Relaxed surfaces of Ni5Ge4Si (P21/c)

Miller indices refer to the conventional cell with roughly a = 17.0 Å, b = 5.3 Å, c = 6.7 Å, beta = 120.5°. A slab's termination, or an adsorbate's site, needn't be the most stable one. Unless it was free, the lattice is the bulk crystal's, which may come from another functional.

A (100) slab (16 Ge, 20 Ni and 4 Si atoms), relaxed in r2SCAN with the first 20 atoms held:
40
Lattice="5.2686 0 0 0 6.6985 0 0 0 27.7842" pbc="T T F"
Ge 0.928 1.978 5.829
Ge 1.707 5.328 5.829
Ni 2.606 3.332 6.745
Ni 0.028 6.681 6.745
Ni 2.557 0.636 6.953
Ni 0.077 3.985 6.953
Ge 4.28 1.998 7.692
Ge 3.623 5.347 7.692
Ge 1.029 0.39 8.781
Ge 1.605 3.74 8.781
Ni 2.665 1.781 9.579
Ni 5.238 5.131 9.579
Ni 0.028 2.355 9.928
Ni 2.607 5.704 9.928
Ge 4.27 0.381 10.777
Ge 3.633 3.73 10.777
Ge 1.632 1.984 11.717
Ge 1.002 5.333 11.717
Ni 2.646 0.011 12.598
Ni 5.257 3.361 12.598
Ni 0.069 0.59 12.929
Ni 2.565 3.939 12.929
Ge 3.631 1.962 13.686
Ge 4.272 5.311 13.686
Si 1.659 0.335 14.692
Si 0.975 3.684 14.692
Ni 0.004 1.707 15.469
Ni 2.63 5.056 15.469
Ni 2.603 2.295 15.772
Ni 0.032 5.644 15.772
Si 3.624 0.319 16.463
Si 4.279 3.668 16.463
Ge 0.968 2.218 17.641
Ge 1.666 5.567 17.641
Ni 5.153 0.219 18.175
Ni 2.75 3.569 18.175
Ni 2.695 0.886 18.425
Ni 5.208 4.235 18.425
Ge 4.307 2.252 19.427
Ge 3.596 5.601 19.427

A (100) slab with H added as an adsorbate (32 Ge, 1 H, 40 Ni and 8 Si atoms), relaxed in r2SCAN with the first 44 atoms held:
81
Lattice="5.2686 6.6985 0 -5.2686 6.6985 0 0 0 27.7842" pbc="T T F"
Ge -0.957 2.161 5.846
Ge -1.678 5.51 5.846
Ge 3.591 5.51 5.846
Ge -0.957 8.86 5.846
Ni -0.055 4.148 6.842
Ni -2.579 7.497 6.842
Ni 2.69 7.497 6.842
Ni -0.055 10.846 6.842
Ni -2.519 3.481 7.085
Ni -0.116 6.83 7.085
Ni 5.153 6.83 7.085
Ni -2.519 10.179 7.085
Ge 0.965 2.13 7.643
Ge -3.599 5.479 7.643
Ge 1.669 5.479 7.643
Ge 0.965 8.829 7.643
Si -0.985 3.595 8.804
Si -1.649 6.944 8.804
Si 3.619 6.944 8.804
Si -0.985 10.293 8.804
Ni 0.011 5.57 9.48
Ni -2.646 8.919 9.48
Ni 2.623 8.919 9.48
Ni 0.011 12.268 9.48
Ni -0.011 1.627 9.827
Ni -2.623 4.976 9.827
Ni 2.646 4.976 9.827
Ni -0.011 8.325 9.827
Si 0.967 3.62 10.585
Si -3.602 6.969 10.585
Si 1.667 6.969 10.585
Si 0.967 10.318 10.585
Ge -0.988 5.301 11.588
Ge -1.647 8.65 11.588
Ge 3.622 8.65 11.588
Ge -0.988 11.999 11.588
Ni 0.066 0.584 12.344
Ni -2.701 3.933 12.344
Ni 2.568 3.933 12.344
Ni 0.066 7.282 12.344
Ni -0.011 3.361 12.686
Ni -2.623 6.71 12.686
Ni 2.646 6.71 12.686
Ni -0.011 10.059 12.686
Ge 1.027 5.32 13.585
Ge -3.642 8.676 13.56
Ge 1.627 8.675 13.569
Ge 1.015 12.021 13.572
Ge -1.624 3.672 14.514
Ge -1.008 7.014 14.506
Ge 4.246 6.998 14.513
Ge -1.637 10.376 14.515
Ni 0.009 2.26 15.346
Ni -2.648 5.621 15.387
Ni 0.012 8.981 15.361
Ni 2.623 5.617 15.456
Ni -0.048 5.08 15.693
Ni -2.588 8.423 15.683
Ni 2.692 8.431 15.701
Ni -0.046 11.773 15.688
Ge 1.567 3.651 16.505
Ge -4.232 7.025 16.504
Ge 1.022 7.045 16.494
Ge 1.591 10.374 16.513
Ge -0.96 1.949 17.595
Ge -1.61 5.266 17.605
Ge -0.976 8.629 17.59
Ge 3.628 5.269 17.656
Ni -2.694 7.259 18.318
Ni 2.572 7.281 18.294
Ni 0.102 3.909 18.42
Ni 0.084 10.612 18.355
Ni 0.031 6.637 18.549
Ni -2.66 9.945 18.524
Ni 2.616 9.962 18.546
Ni 0.043 13.317 18.551
Ge -3.545 5.259 19.448
Ge 0.948 1.902 19.466
Ge 1.691 5.305 19.477
Ge 0.954 8.594 19.461
H 2.24 5.319 20.915

A (100) slab with H added as an adsorbate (32 Ge, 1 H, 40 Ni and 8 Si atoms), relaxed in r2SCAN with the first 40 atoms held:
81
Lattice="5.2686 6.6985 0 -5.2686 6.6985 0 0 0 27.7842" pbc="T T F"
Ge 0.928 1.978 5.829
Ge -3.562 5.328 5.829
Ge 1.707 5.328 5.829
Ge 0.928 8.677 5.829
Ni 2.606 3.332 6.745
Ni -5.241 6.681 6.745
Ni 0.028 6.681 6.745
Ni 2.606 10.03 6.745
Ni 0.077 3.985 6.953
Ni -2.711 7.334 6.953
Ni 2.557 7.334 6.953
Ni 0.077 10.684 6.953
Ge -0.989 1.998 7.692
Ge -1.646 5.347 7.692
Ge 3.623 5.347 7.692
Ge -0.989 8.697 7.692
Ge 1.605 3.74 8.781
Ge -4.24 7.089 8.781
Ge 1.029 7.089 8.781
Ge 1.605 10.438 8.781
Ni -0.031 5.131 9.579
Ni -2.603 8.48 9.579
Ni 2.665 8.48 9.579
Ni -0.031 11.829 9.579
Ni 0.028 2.355 9.928
Ni -2.662 5.704 9.928
Ni 2.607 5.704 9.928
Ni 0.028 9.053 9.928
Ge -1.636 3.73 10.777
Ge -0.999 7.079 10.777
Ge 4.27 7.079 10.777
Ge -1.636 10.429 10.777
Ge 1.002 5.333 11.717
Ge -3.637 8.683 11.717
Ge 1.632 8.683 11.717
Ge 1.002 12.032 11.717
Ni -0.011 3.361 12.598
Ni -2.623 6.71 12.598
Ni 2.646 6.71 12.598
Ni -0.011 10.059 12.598
Ni 0.072 0.592 12.928
Ni -2.705 3.941 12.928
Ni 2.57 3.948 12.937
Ni 0.07 7.289 12.932
Ge -1.004 5.314 13.695
Ge -1.642 8.66 13.688
Ge 3.628 8.659 13.685
Ge -0.996 12.015 13.696
Si 0.984 3.697 14.692
Si -3.604 7.026 14.697
Si 1.662 7.023 14.691
Si 0.981 10.385 14.69
Ni 0.013 1.716 15.45
Ni -2.633 5.055 15.494
Ni 2.635 5.057 15.518
Ni 0.005 8.4 15.457
Ni 0.03 5.641 15.776
Ni -2.671 8.986 15.783
Ni 2.605 8.987 15.775
Ni 0.042 12.343 15.777
Si -0.981 3.664 16.471
Si -1.64 7.02 16.485
Si 3.641 7.028 16.459
Si -0.978 10.356 16.461
Ge 0.954 2.187 17.647
Ge 0.947 8.912 17.637
Ge -3.623 5.577 17.662
Ge 1.668 5.564 17.679
Ni -2.529 3.566 18.159
Ni 2.742 3.555 18.159
Ni -0.113 6.909 18.195
Ni -0.145 0.214 18.254
Ni -0.058 4.216 18.438
Ni 2.689 7.594 18.403
Ni -0.057 10.909 18.431
Ni -2.568 7.583 18.451
Ge -0.975 2.246 19.439
Ge 3.601 5.536 19.429
Ge -1.678 5.585 19.424
Ge -0.975 8.965 19.464
H 3.091 5.573 20.878

A (100) slab with O added as an adsorbate (32 Ge, 40 Ni, 1 O and 8 Si atoms), relaxed in r2SCAN with the first 44 atoms held:
81
Lattice="5.2686 6.6985 0 -5.2686 6.6985 0 0 0 27.7842" pbc="T T F"
Ge -0.957 2.161 5.846
Ge -1.678 5.51 5.846
Ge 3.591 5.51 5.846
Ge -0.957 8.86 5.846
Ni -0.055 4.148 6.842
Ni -2.579 7.497 6.842
Ni 2.69 7.497 6.842
Ni -0.055 10.846 6.842
Ni -2.519 3.481 7.085
Ni -0.116 6.83 7.085
Ni 5.153 6.83 7.085
Ni -2.519 10.179 7.085
Ge 0.965 2.13 7.643
Ge -3.599 5.479 7.643
Ge 1.669 5.479 7.643
Ge 0.965 8.829 7.643
Si -0.985 3.595 8.804
Si -1.649 6.944 8.804
Si 3.619 6.944 8.804
Si -0.985 10.293 8.804
Ni 0.011 5.57 9.48
Ni -2.646 8.919 9.48
Ni 2.623 8.919 9.48
Ni 0.011 12.268 9.48
Ni -0.011 1.627 9.827
Ni -2.623 4.976 9.827
Ni 2.646 4.976 9.827
Ni -0.011 8.325 9.827
Si 0.967 3.62 10.585
Si -3.602 6.969 10.585
Si 1.667 6.969 10.585
Si 0.967 10.318 10.585
Ge -0.988 5.301 11.588
Ge -1.647 8.65 11.588
Ge 3.622 8.65 11.588
Ge -0.988 11.999 11.588
Ni 0.066 0.584 12.344
Ni -2.701 3.933 12.344
Ni 2.568 3.933 12.344
Ni 0.066 7.282 12.344
Ni -0.011 3.361 12.686
Ni -2.623 6.71 12.686
Ni 2.646 6.71 12.686
Ni -0.011 10.059 12.686
Ge 1.01 5.325 13.578
Ge -3.652 8.672 13.571
Ge 1.628 8.676 13.556
Ge 1.004 12.025 13.562
Ge -1.601 3.657 14.515
Ge -1.019 7.021 14.512
Ge 4.284 7.016 14.526
Ge -1.64 10.379 14.519
Ni -2.651 5.609 15.338
Ni 0.016 8.979 15.341
Ni 0.03 2.265 15.41
Ni 2.622 5.636 15.387
Ni -0.051 5.092 15.709
Ni -2.604 8.442 15.68
Ni 2.693 8.428 15.669
Ni -0.042 11.789 15.69
Ge 1.038 7.04 16.492
Ge 1.6 10.377 16.49
Ge 1.579 3.685 16.573
Ge -4.146 6.998 16.609
Ge -1.021 8.636 17.525
Ge -0.974 1.938 17.588
Ge -1.672 5.297 17.607
Ge 3.63 5.292 17.599
Ni 2.551 7.285 18.302
Ni 0.06 10.603 18.296
Ni 0.038 3.915 18.437
Ni -0.01 6.657 18.517
Ni -2.677 7.227 18.544
Ni 2.599 9.969 18.531
Ni 2.627 3.339 18.605
Ni 0.011 13.34 18.605
Ge 1.651 5.324 19.412
Ge 0.905 8.628 19.415
Ge -3.62 5.223 19.463
Ge 0.612 1.943 19.867
O -2.835 8.627 19.873

A (100) slab with O added as an adsorbate (32 Ge, 40 Ni, 1 O and 8 Si atoms), relaxed in r2SCAN with the first 40 atoms held:
81
Lattice="5.2686 6.6985 0 -5.2686 6.6985 0 0 0 27.7842" pbc="T T F"
Ge 0.928 1.978 5.829
Ge -3.562 5.328 5.829
Ge 1.707 5.328 5.829
Ge 0.928 8.677 5.829
Ni 2.606 3.332 6.745
Ni -5.241 6.681 6.745
Ni 0.028 6.681 6.745
Ni 2.606 10.03 6.745
Ni 0.077 3.985 6.953
Ni -2.711 7.334 6.953
Ni 2.557 7.334 6.953
Ni 0.077 10.684 6.953
Ge -0.989 1.998 7.692
Ge -1.646 5.347 7.692
Ge 3.623 5.347 7.692
Ge -0.989 8.697 7.692
Ge 1.605 3.74 8.781
Ge -4.24 7.089 8.781
Ge 1.029 7.089 8.781
Ge 1.605 10.438 8.781
Ni -0.031 5.131 9.579
Ni -2.603 8.48 9.579
Ni 2.665 8.48 9.579
Ni -0.031 11.829 9.579
Ni 0.028 2.355 9.928
Ni -2.662 5.704 9.928
Ni 2.607 5.704 9.928
Ni 0.028 9.053 9.928
Ge -1.636 3.73 10.777
Ge -0.999 7.079 10.777
Ge 4.27 7.079 10.777
Ge -1.636 10.429 10.777
Ge 1.002 5.333 11.717
Ge -3.637 8.683 11.717
Ge 1.632 8.683 11.717
Ge 1.002 12.032 11.717
Ni -0.011 3.361 12.598
Ni -2.623 6.71 12.598
Ni 2.646 6.71 12.598
Ni -0.011 10.059 12.598
Ni 0.07 0.595 12.94
Ni -2.695 3.949 12.922
Ni 2.557 3.941 12.924
Ni 0.071 7.295 12.921
Ge -0.991 5.317 13.68
Ge -1.651 8.661 13.678
Ge 3.631 8.666 13.706
Ge -0.997 12.008 13.675
Si 0.956 3.676 14.7
Si -3.59 7.041 14.707
Si 1.657 7.033 14.689
Si 1.006 10.401 14.688
Ni 2.629 5.047 15.438
Ni 0.008 8.431 15.413
Ni 0.006 1.699 15.494
Ni -2.612 5.071 15.477
Ni 0.016 5.65 15.765
Ni -2.664 8.985 15.772
Ni 2.603 8.984 15.808
Ni 0.043 12.342 15.752
Si -0.98 10.366 16.448
Si -1 3.672 16.548
Si 3.62 7.002 16.456
Si -1.587 7.053 16.551
Ge -3.58 5.544 17.609
Ge 1.634 5.538 17.566
Ge 0.934 8.873 17.638
Ge 0.967 2.208 17.656
Ni -0.118 0.192 18.147
Ni 2.751 3.563 18.144
Ni -2.564 3.543 18.298
Ni -0.108 6.914 18.362
Ni 2.657 7.536 18.404
Ni -0.053 10.909 18.412
Ni -0.057 4.159 18.521
Ni -2.598 7.546 18.495
Ge -1.006 2.154 19.415
Ge 3.569 5.558 19.376
Ge -0.998 8.966 19.442
O -0.239 5.571 19.788
Ge -2.046 5.551 19.851

A (100) slab with O added as an adsorbate (32 Ge, 40 Ni, 1 O and 8 Si atoms), relaxed in r2SCAN with the first 40 atoms held:
81
Lattice="5.2686 6.6985 0 -5.2686 6.6985 0 0 0 27.7842" pbc="T T F"
Ge 0.928 1.978 5.829
Ge -3.562 5.328 5.829
Ge 1.707 5.328 5.829
Ge 0.928 8.677 5.829
Ni 2.606 3.332 6.745
Ni -5.241 6.681 6.745
Ni 0.028 6.681 6.745
Ni 2.606 10.03 6.745
Ni 0.077 3.985 6.953
Ni -2.711 7.334 6.953
Ni 2.557 7.334 6.953
Ni 0.077 10.684 6.953
Ge -0.989 1.998 7.692
Ge -1.646 5.347 7.692
Ge 3.623 5.347 7.692
Ge -0.989 8.697 7.692
Ge 1.605 3.74 8.781
Ge -4.24 7.089 8.781
Ge 1.029 7.089 8.781
Ge 1.605 10.438 8.781
Ni -0.031 5.131 9.579
Ni -2.603 8.48 9.579
Ni 2.665 8.48 9.579
Ni -0.031 11.829 9.579
Ni 0.028 2.355 9.928
Ni -2.662 5.704 9.928
Ni 2.607 5.704 9.928
Ni 0.028 9.053 9.928
Ge -1.636 3.73 10.777
Ge -0.999 7.079 10.777
Ge 4.27 7.079 10.777
Ge -1.636 10.429 10.777
Ge 1.002 5.333 11.717
Ge -3.637 8.683 11.717
Ge 1.632 8.683 11.717
Ge 1.002 12.032 11.717
Ni -0.011 3.361 12.598
Ni -2.623 6.71 12.598
Ni 2.646 6.71 12.598
Ni -0.011 10.059 12.598
Ni 0.072 0.592 12.931
Ni -2.701 3.943 12.938
Ni 2.558 3.94 12.926
Ni 0.067 7.297 12.925
Ge -0.989 5.317 13.685
Ge -1.635 8.668 13.696
Ge 3.642 8.664 13.693
Ge -1.001 12.008 13.673
Si 0.969 3.695 14.699
Si 1.646 7.05 14.689
Si -3.603 7.05 14.693
Si 0.971 10.397 14.697
Ni 0.01 1.72 15.497
Ni -2.63 5.068 15.462
Ni 2.628 5.075 15.452
Ni -0.002 8.427 15.486
Ni 0.026 12.357 15.745
Ni 0.025 5.659 15.776
Ni -2.664 9.019 15.78
Ni 2.607 9.019 15.767
Si 3.606 7.029 16.439
Si -0.984 3.684 16.497
Si -1.669 7.034 16.486
Si -0.995 10.4 16.482
Ge -3.599 5.586 17.599
Ge 1.661 5.57 17.62
Ge 0.991 8.965 17.638
Ge 0.983 2.245 17.683
Ni -0.126 0.238 18.105
Ni -0.088 6.964 18.139
Ni -2.512 3.611 18.234
Ni 2.768 3.593 18.221
Ni 2.688 7.599 18.402
Ni -0.044 10.969 18.424
Ni -0.044 4.236 18.476
Ni -2.589 7.587 18.476
Ge -0.961 2.22 19.428
Ge 3.608 5.64 19.402
Ge -0.923 8.938 19.427
Ge -1.564 5.606 19.48
O -2.569 6.693 20.356

A (100) slab (32 Ge, 40 Ni and 8 Si atoms), relaxed in r2SCAN with the first 44 atoms held:
80
Lattice="5.2686 6.6985 0 -5.2686 6.6985 0 0 0 27.7842" pbc="T T F"
Ge -0.957 2.161 5.846
Ge -1.678 5.51 5.846
Ge 3.591 5.51 5.846
Ge -0.957 8.86 5.846
Ni -0.055 4.148 6.842
Ni -2.579 7.497 6.842
Ni 2.69 7.497 6.842
Ni -0.055 10.846 6.842
Ni -2.519 3.481 7.085
Ni -0.116 6.83 7.085
Ni 5.153 6.83 7.085
Ni -2.519 10.179 7.085
Ge 0.965 2.13 7.643
Ge -3.599 5.479 7.643
Ge 1.669 5.479 7.643
Ge 0.965 8.829 7.643
Si -0.985 3.595 8.804
Si -1.649 6.944 8.804
Si 3.619 6.944 8.804
Si -0.985 10.293 8.804
Ni 0.011 5.57 9.48
Ni -2.646 8.919 9.48
Ni 2.623 8.919 9.48
Ni 0.011 12.268 9.48
Ni -0.011 1.627 9.827
Ni -2.623 4.976 9.827
Ni 2.646 4.976 9.827
Ni -0.011 8.325 9.827
Si 0.967 3.62 10.585
Si -3.602 6.969 10.585
Si 1.667 6.969 10.585
Si 0.967 10.318 10.585
Ge -0.988 5.301 11.588
Ge -1.647 8.65 11.588
Ge 3.622 8.65 11.588
Ge -0.988 11.999 11.588
Ni 0.066 0.584 12.344
Ni -2.701 3.933 12.344
Ni 2.568 3.933 12.344
Ni 0.066 7.282 12.344
Ni -0.011 3.361 12.686
Ni -2.623 6.71 12.686
Ni 2.646 6.71 12.686
Ni -0.011 10.059 12.686
Ge 1.013 5.322 13.568
Ge -3.65 8.672 13.561
Ge 1.616 8.67 13.568
Ge 1.013 12.02 13.569
Ge -1.632 3.653 14.511
Ge -1.012 6.999 14.512
Ge 4.257 6.998 14.513
Ge -1.63 10.353 14.511
Ni 0.005 2.257 15.372
Ni -2.65 5.605 15.382
Ni 2.619 5.605 15.383
Ni 0.006 8.954 15.382
Ni -0.053 5.058 15.685
Ni -2.594 8.411 15.676
Ni 2.675 8.408 15.686
Ni -0.052 11.759 15.688
Ge 1.583 3.654 16.511
Ge -4.23 7.011 16.505
Ge 1.033 7.006 16.505
Ge 1.589 10.357 16.504
Ge -0.998 1.909 17.598
Ge 3.616 5.248 17.605
Ge -1.65 5.259 17.601
Ge -1.008 8.602 17.603
Ni 0.06 3.892 18.342
Ni -2.722 7.241 18.348
Ni 2.556 7.238 18.328
Ni 0.068 10.586 18.331
Ni 0.024 6.588 18.544
Ni 2.597 9.942 18.543
Ni 0.022 13.287 18.534
Ni -2.681 9.934 18.55
Ge 0.929 8.577 19.447
Ge 0.912 1.88 19.471
Ge -3.575 5.232 19.459
Ge 1.692 5.227 19.465
